Relaxed structures: P63mc GaN(11-20) on Fm-3m ZrO2(110)

2 cells of GaN(11-20) on 3 of ZrO2(110), with [0001] along [001]; the film is strained by −2.0% and −2.2% in the plane and +1.6% along its normal. The learned potential PET-MAD placed the film on the substrate, for up to three pairs of terminations. DFT then relaxed up to 6 Å on each side of the interface, with the rest of the substrate held and the rest of the film rigid, and the same atoms of each slab alone.

The interface (48 Ga, 48 N, 66 O and 33 Zr atoms), relaxed in r2SCAN+rVV10:
195
Lattice="0 5.0807 0 -10.7778 0 0 0 0 51.2" pbc="T T F"
O -8.981 1.227 6.577
O -5.389 1.227 6.577
O -1.796 1.227 6.577
O -8.982 3.863 6.577
O -5.389 3.863 6.577
O -1.797 3.863 6.577
Zr -7.184 5.079 6.84
Zr -3.592 5.079 6.84
Zr 0.001 5.079 6.84
Zr -8.98 2.539 8.231
Zr -5.387 2.539 8.231
Zr -1.795 2.539 8.231
O -7.184 1.272 8.414
O -3.592 1.272 8.414
O 0.001 1.272 8.414
O -10.776 3.796 8.413
O -7.184 3.796 8.413
O -3.591 3.796 8.413
O -8.981 1.271 10.207
O -5.388 1.271 10.207
O -1.796 1.271 10.207
O -8.981 3.819 10.207
O -5.389 3.819 10.207
O -1.796 3.819 10.207
Zr -7.186 0 10.281
Zr -3.593 0 10.281
Zr 0 0 10.281
O -7.185 1.27 11.996
O -3.593 1.27 11.996
O 0 1.27 11.996
Zr -8.982 2.54 11.996
Zr -5.389 2.54 11.996
Zr -1.796 2.54 11.996
O -7.185 3.811 11.996
O -3.593 3.811 11.996
O 0 3.811 11.996
Zr -7.185 0 13.792
Zr -3.593 0 13.792
Zr 0 0 13.792
O -8.982 1.27 13.792
O -5.389 1.27 13.792
O -1.796 1.27 13.792
O -8.982 3.811 13.792
O -5.389 3.811 13.792
O -1.796 3.811 13.792
O -7.185 1.27 15.588
O -3.593 1.27 15.588
O 0 1.27 15.588
Zr -8.982 2.54 15.588
Zr -5.389 2.54 15.588
Zr -1.796 2.54 15.588
O -7.185 3.811 15.588
O -3.593 3.811 15.588
O 0 3.811 15.588
Zr -7.185 0 17.385
Zr -3.593 0 17.385
Zr 0 0 17.385
O -8.982 1.27 17.385
O -5.389 1.27 17.385
O -1.796 1.27 17.385
O -8.982 3.811 17.385
O -5.389 3.811 17.385
O -1.796 3.811 17.385
O -7.185 1.27 19.181
O -3.593 1.27 19.181
O 0 1.27 19.181
Zr -8.982 2.54 19.181
Zr -5.389 2.54 19.181
Zr -1.796 2.54 19.181
O -7.185 3.811 19.181
O -3.593 3.811 19.181
O 0 3.811 19.181
O -9.013 1.178 20.938
Zr -3.579 5.046 20.901
Zr -7.188 0.007 21.036
O -1.644 1.085 21.044
O -5.466 1.272 20.989
O -2.168 3.534 21.038
O -5.282 3.794 20.983
Zr -10.659 5.056 21.004
O -8.827 3.721 21.065
O -0.159 3.607 22.41
O -3.589 1.075 22.624
Zr -5.399 2.414 22.741
O -7.345 1.371 22.82
Zr -1.781 2.312 22.792
Zr -9.034 2.732 22.926
O -6.871 3.922 22.889
O -10.65 1.247 23.032
O -3.561 3.527 23.295
O -9.026 4.339 24.05
O -5.327 1.215 24.356
Zr -7.184 0.108 24.608
O -2.019 1.07 24.578
Zr -3.79 5 24.593
Zr -10.676 0.454 24.912
O -0.587 3.704 25.056
O -8.81 1.492 25.206
O -5.567 3.988 25.245
N -2.874 4.144 26.698
Ga -1.047 3.347 26.795
N -8.092 4.232 26.777
N -6.352 1.546 26.854
N -0.729 1.459 26.861
Ga -6.34 3.411 26.877
Ga -8.13 1.042 27.038
Ga -2.455 0.834 27.12
Ga -9 3.567 28.344
Ga -5.446 0.94 28.382
N -3.584 1.584 28.424
Ga -3.652 3.513 28.378
N -0.097 4.082 28.375
Ga -10.769 0.932 28.532
N -5.442 4.1 28.453
N -9.023 1.648 28.56
Ga -0.925 3.492 30.036
N -8.15 4.133 30.033
N -2.753 4.11 30.016
Ga -8.084 0.976 30.098
Ga -2.746 0.956 30.088
N -6.263 1.574 30.053
N -0.927 1.564 30.082
Ga -6.322 3.502 30.05
Ga -5.43 0.962 31.669
Ga -0.034 0.96 31.681
N -8.996 1.584 31.679
N -3.611 1.582 31.672
Ga -9.006 3.512 31.651
Ga -3.621 3.509 31.653
N -5.442 4.117 31.665
N -0.058 4.114 31.651
Ga -8.125 0.966 33.276
Ga -2.736 0.966 33.276
N -6.3 1.577 33.276
N -0.911 1.577 33.276
Ga -6.313 3.507 33.277
Ga -0.924 3.507 33.277
N -8.137 4.117 33.277
N -2.748 4.117 33.277
Ga -5.431 0.966 34.892
Ga -0.042 0.966 34.892
N -8.995 1.577 34.892
N -3.606 1.577 34.892
Ga -9.008 3.507 34.893
Ga -3.619 3.507 34.893
N -5.443 4.117 34.893
N -0.054 4.117 34.893
Ga -8.125 0.966 36.508
Ga -2.736 0.966 36.508
N -6.3 1.577 36.508
N -0.911 1.577 36.508
Ga -6.313 3.507 36.509
Ga -0.924 3.507 36.509
N -8.137 4.117 36.509
N -2.748 4.117 36.509
Ga -5.431 0.966 38.124
Ga -0.042 0.966 38.124
N -8.995 1.577 38.124
N -3.606 1.577 38.124
Ga -9.008 3.507 38.125
Ga -3.619 3.507 38.125
N -5.443 4.117 38.125
N -0.054 4.117 38.125
Ga -8.125 0.966 39.74
Ga -2.736 0.966 39.74
N -6.3 1.577 39.74
N -0.911 1.577 39.74
Ga -6.313 3.507 39.741
Ga -0.924 3.507 39.741
N -8.137 4.117 39.741
N -2.748 4.117 39.741
Ga -5.423 0.958 41.333
Ga -0.035 0.958 41.333
Ga -9.014 3.498 41.333
Ga -3.625 3.498 41.333
N -8.986 1.569 41.36
N -3.597 1.569 41.36
N -5.452 4.108 41.361
N -0.063 4.108 41.361
Ga -8.107 0.959 43.006
Ga -2.718 0.959 43.006
N -6.297 1.573 42.967
N -0.908 1.573 42.967
Ga -6.33 3.5 43.007
Ga -0.942 3.5 43.007
N -8.14 4.113 42.965
N -2.752 4.113 42.965
Ga -10.639 0.83 44.376
Ga -5.25 0.83 44.376
Ga -9.184 3.371 44.376
Ga -3.795 3.371 44.376
N -8.959 1.571 44.612
N -3.57 1.571 44.612
N -5.479 4.109 44.612
N -0.09 4.109 44.612

The strained slab of P63mc GaN(11-20) alone (48 Ga and 48 N atoms), relaxed in r2SCAN+rVV10:
96
Lattice="0 5.0807 0 -10.7778 0 0 0 0 32" pbc="T T F"
N -6.249 1.559 7.094
N -0.86 1.559 7.094
N -8.145 4.099 7.095
N -2.756 4.099 7.095
Ga -7.934 0.823 7.311
Ga -2.545 0.823 7.311
Ga -6.46 3.363 7.311
Ga -1.072 3.363 7.311
Ga -5.394 0.947 8.694
Ga -0.005 0.947 8.694
N -8.973 1.562 8.736
N -3.584 1.562 8.736
Ga -9 3.488 8.695
Ga -3.611 3.488 8.695
N -5.421 4.103 8.737
N -0.032 4.103 8.737
N -6.27 1.553 10.345
N -0.881 1.553 10.345
N -8.124 4.093 10.345
N -2.736 4.093 10.345
Ga -8.095 0.941 10.364
Ga -2.707 0.941 10.364
Ga -6.299 3.482 10.364
Ga -0.91 3.481 10.364
Ga -5.408 0.946 11.958
Ga -0.019 0.946 11.958
N -8.975 1.559 11.963
N -3.586 1.559 11.963
Ga -8.987 3.487 11.959
Ga -3.598 3.487 11.959
N -5.42 4.099 11.964
N -0.031 4.099 11.963
Ga -8.104 0.947 13.572
Ga -2.715 0.947 13.572
N -6.279 1.558 13.572
N -0.89 1.558 13.572
Ga -6.292 3.487 13.573
Ga -0.903 3.487 13.573
N -8.116 4.097 13.573
N -2.727 4.097 13.573
Ga -5.409 0.947 15.188
Ga -0.02 0.947 15.188
N -8.973 1.558 15.188
N -3.584 1.558 15.188
Ga -8.986 3.487 15.189
Ga -3.597 3.487 15.189
N -5.421 4.097 15.189
N -0.032 4.097 15.189
Ga -8.104 0.947 16.804
Ga -2.715 0.947 16.804
N -6.279 1.558 16.804
N -0.89 1.558 16.804
Ga -6.292 3.487 16.805
Ga -0.903 3.487 16.805
N -8.116 4.097 16.805
N -2.727 4.097 16.805
Ga -5.409 0.947 18.42
Ga -0.02 0.947 18.42
N -8.973 1.558 18.42
N -3.584 1.558 18.42
Ga -8.986 3.487 18.421
Ga -3.597 3.487 18.421
N -5.421 4.097 18.421
N -0.032 4.097 18.421
Ga -8.104 0.947 20.036
Ga -2.715 0.947 20.036
N -6.279 1.558 20.036
N -0.89 1.558 20.036
Ga -6.292 3.487 20.037
Ga -0.903 3.487 20.037
N -8.116 4.097 20.037
N -2.727 4.097 20.037
Ga -5.402 0.938 21.629
Ga -0.013 0.938 21.629
Ga -8.993 3.479 21.629
Ga -3.604 3.479 21.629
N -8.965 1.549 21.656
N -3.576 1.549 21.656
N -5.431 4.088 21.656
N -0.042 4.088 21.656
Ga -8.085 0.939 23.302
Ga -2.696 0.939 23.302
N -6.276 1.553 23.263
N -0.887 1.553 23.263
Ga -6.309 3.481 23.302
Ga -0.92 3.481 23.302
N -8.119 4.094 23.261
N -2.73 4.094 23.261
Ga -10.618 0.81 24.672
Ga -5.229 0.81 24.672
Ga -9.162 3.352 24.672
Ga -3.774 3.352 24.672
N -8.937 1.552 24.908
N -3.548 1.552 24.908
N -5.457 4.089 24.908
N -0.068 4.089 24.908
